Relaxed structures: I4/mmm Sr2TiO4(001) on F-43m BN(100)

4 cells of Sr2TiO4(001) on 10 of BN(100), with [100] along [02-1]; the film is strained by +4.0% and +4.0% in the plane and −2.3% along its normal. The learned potential PET-MAD placed the film on the substrate, for up to three pairs of terminations. DFT then relaxed up to 6 Å on each side of the interface, with the rest of the substrate held and the rest of the film rigid, and the same atoms of each slab alone.

The strained slab of I4/mmm Sr2TiO4(001) alone (48 O, 24 Sr and 12 Ti atoms), relaxed in r2SCAN+rVV10:
84
Lattice="-2.5531 7.6592 0 -7.6592 -2.5531 0 0 0 30.24" pbc="T T F"
O -5.672 -1.534 7.083
O -2.166 -0.097 7.083
O -7.272 2.456 7.083
O -3.118 3.572 7.083
Sr -8.354 0.106 7.272
Sr -4.35 1.295 7.273
Sr -9.456 3.847 7.273
Sr -5.803 5.212 7.273
O -7.728 -1.969 8.884
O -6.384 0.551 8.884
O -5.175 3.137 8.885
O -3.832 5.657 8.884
Ti -5.73 -1.238 8.966
Ti -1.892 0.034 8.965
Ti -6.998 2.587 8.966
Ti -3.177 3.868 8.965
O -3.903 -0.704 9.065
O -9.009 1.85 9.064
O -2.562 1.817 9.065
O -7.668 4.37 9.065
Sr -8.247 -0.015 10.752
Sr -4.51 1.308 10.752
Sr -9.616 3.862 10.752
Sr -5.694 5.091 10.752
O -5.929 -1.37 10.921
O -1.878 -0.203 10.921
O -6.984 2.349 10.921
O -3.377 3.736 10.921
O -8.327 -0.06 13.169
O -4.498 1.217 13.169
O -9.604 3.77 13.169
O -5.774 5.046 13.169
Sr -5.772 -1.336 13.356
Sr -1.942 -0.06 13.356
Sr -7.048 2.493 13.356
Sr -3.218 3.77 13.356
O -7.688 -1.975 15.115
O -3.859 -0.698 15.115
Ti -8.325 -0.059 15.116
O -6.412 0.578 15.115
Ti -4.495 1.218 15.116
O -8.965 1.855 15.115
O -2.582 1.855 15.115
O -5.135 3.132 15.115
Ti -9.602 3.771 15.116
O -7.688 4.408 15.115
Ti -5.772 5.048 15.116
O -3.858 5.684 15.115
Sr -5.772 -1.336 16.875
Sr -1.942 -0.06 16.875
Sr -7.048 2.493 16.875
Sr -3.219 3.77 16.875
O -8.327 -0.059 17.062
O -4.497 1.218 17.062
O -9.603 3.771 17.062
O -5.773 5.047 17.062
O -5.877 -1.372 19.318
O -2.048 -0.096 19.318
O -7.154 2.457 19.318
O -3.324 3.734 19.318
Sr -8.25 -0.031 19.492
Sr -4.42 1.245 19.492
Sr -9.526 3.798 19.492
Sr -5.697 5.075 19.492
O -7.741 -1.992 21.266
Ti -5.684 -1.301 21.278
O -3.912 -0.715 21.266
Ti -1.854 -0.025 21.278
O -6.396 0.584 21.268
O -9.018 1.838 21.266
O -2.567 1.86 21.268
Ti -6.961 2.528 21.278
O -5.188 3.114 21.266
Ti -3.131 3.805 21.278
O -7.673 4.413 21.268
O -3.843 5.69 21.268
Sr -8.174 -0.004 22.977
Sr -4.344 1.272 22.977
Sr -9.45 3.825 22.977
Sr -5.621 5.102 22.977
O -5.928 -1.39 23.166
O -2.098 -0.113 23.166
O -7.204 2.44 23.166
O -3.374 3.717 23.166
